Relaxed crystal structures

Pb3As2 (R-3m), relaxed in vdW-DF3-opt2:
{"group": "R-3m", "cell": {"a": 4.308, "c": 27.176}, "sites": [["Pb", "3a", 0, 0, 0], ["Pb", "6c", 0, 0, 0.2135], ["As", "6c", 0, 0, 0.3994]]}

Ta2CAs2 (R-3m), relaxed in vdW-DF3-opt2:
{"group": "R-3m", "cell": {"a": 3.364, "c": 24.384}, "sites": [["C", "3a", 0, 0, 0], ["Ta", "6c", 0, 0, 0.2866], ["As", "6c", 0, 0, 0.4507]]}

Hf2B2As (R-3m), relaxed in vdW-DF3-opt2:
{"group": "R-3m", "cell": {"a": 3.309, "c": 21.2}, "sites": [["As", "3a", 0, 0, 0], ["Hf", "6c", 0, 0, 0.4223], ["B", "6c", 0, 0, 0.1695]]}

Ta2B2As (R-3m), relaxed in vdW-DF3-opt2:
{"group": "R-3m", "cell": {"a": 3.202, "c": 20.881}, "sites": [["As", "3a", 0, 0, 0], ["Ta", "6c", 0, 0, 0.4273], ["B", "6c", 0, 0, 0.1661]]}

Hf2AsN2 (R-3m), relaxed in vdW-DF3-opt2:
{"group": "R-3m", "cell": {"a": 3.571, "c": 20.663}, "sites": [["As", "3a", 0, 0, 0], ["Hf", "6c", 0, 0, 0.2336], ["N", "6c", 0, 0, 0.1256]]}

La2AsI2 (R-3m), relaxed in vdW-DF3-opt2:
{"group": "R-3m", "cell": {"a": 4.361, "c": 32.381}, "sites": [["As", "3a", 0, 0, 0], ["La", "6c", 0, 0, 0.3846], ["I", "6c", 0, 0, 0.2174]]}

La2AsBr2 (R-3m), relaxed in vdW-DF3-opt2:
{"group": "R-3m", "cell": {"a": 4.294, "c": 29.912}, "sites": [["As", "3a", 0, 0, 0], ["La", "6c", 0, 0, 0.3897], ["Br", "6c", 0, 0, 0.2158]]}

La2AsCl2 (R-3m), relaxed in vdW-DF3-opt2:
{"group": "R-3m", "cell": {"a": 4.256, "c": 27.975}, "sites": [["As", "3a", 0, 0, 0], ["La", "6c", 0, 0, 0.3942], ["Cl", "6c", 0, 0, 0.2145]]}

La2AsCl2 (R-3m), relaxed in LDA:
{"group": "R-3m", "cell": {"a": 4.199, "c": 27.432}, "sites": [["As", "3a", 0, 0, 0], ["La", "6c", 0, 0, 0.3948], ["Cl", "6c", 0, 0, 0.2142]]}

Ac2AsI2 (R-3m), relaxed in LDA:
{"group": "R-3m", "cell": {"a": 4.463, "c": 32.361}, "sites": [["As", "3a", 0, 0, 0], ["Ac", "6c", 0, 0, 0.3859], ["I", "6c", 0, 0, 0.2152]]}

Th2AsI2 (R-3m), relaxed in LDA:
{"group": "R-3m", "cell": {"a": 4.146, "c": 32.155}, "sites": [["As", "3a", 0, 0, 0], ["Th", "6c", 0, 0, 0.3827], ["I", "6c", 0, 0, 0.2171]]}

Y2AsBr2 (R-3m), relaxed in LDA:
{"group": "R-3m", "cell": {"a": 3.974, "c": 28.67}, "sites": [["As", "3a", 0, 0, 0], ["Y", "6c", 0, 0, 0.3877], ["Br", "6c", 0, 0, 0.2181]]}

Y2AsBr2 (R-3m), relaxed in vdW-DF3-opt2:
{"group": "R-3m", "cell": {"a": 4.037, "c": 29.125}, "sites": [["As", "3a", 0, 0, 0], ["Y", "6c", 0, 0, 0.3874], ["Br", "6c", 0, 0, 0.2183]]}

Y2AsBr2 (P63/mmc), relaxed in vdW-DF3-opt2:
{"group": "P6_3/mmc", "cell": {"a": 4.03, "c": 19.833}, "sites": [["As", "2c", "1/3", "2/3", 0.25], ["Y", "4e", 0, 0, 0.165], ["Br", "4f", "1/3", "2/3", 0.5764]]}

Y2AsBr2 (R-3m), relaxed in vdW-DF3-opt2:
{"group": "R-3m", "cell": {"a": 3.95, "c": 30.62}, "sites": [["As", "3a", 0, 0, 0], ["Y", "6c", 0, 0, 0.2793], ["Br", "6c", 0, 0, 0.1156]]}
